Relaxed crystal structures

MnZn (I4122), relaxed in r2SCAN:
{"group": "I4_122", "cell": {"a": 5.616, "c": 7.164}, "sites": [["Mn", "8f", 0.0149, 0.25, 0.125], ["Zn", "8f", 0.5142, 0.25, 0.125]]}

Fe2Zn (Fd-3m), relaxed in r2SCAN:
{"group": "Fd-3m", "origin": 2, "cell": {"a": 6.81}, "sites": [["Zn", "8a", 0.125, 0.125, 0.125], ["Fe", "16d", 0.5, 0.5, 0.5]]}

ZnMn2O4 (Fddd), relaxed in r2SCAN:
{"group": "Fddd", "origin": 2, "cell": {"a": 8.019, "b": 8.099, "c": 9.265}, "sites": [["Zn", "8a", 0.125, 0.125, 0.125], ["Mn", "16d", 0.5, 0.5, 0.5], ["O", "32h", 0.0117, 0.0126, 0.7456]]}

Mn2ZnAs4 (Fd-3m), relaxed in r2SCAN:
{"group": "Fd-3m", "origin": 2, "cell": {"a": 10.324}, "sites": [["Zn", "8a", 0.125, 0.125, 0.125], ["Mn", "16d", 0.5, 0.5, 0.5], ["As", "32e", 0.2604, 0.2604, 0.2604]]}
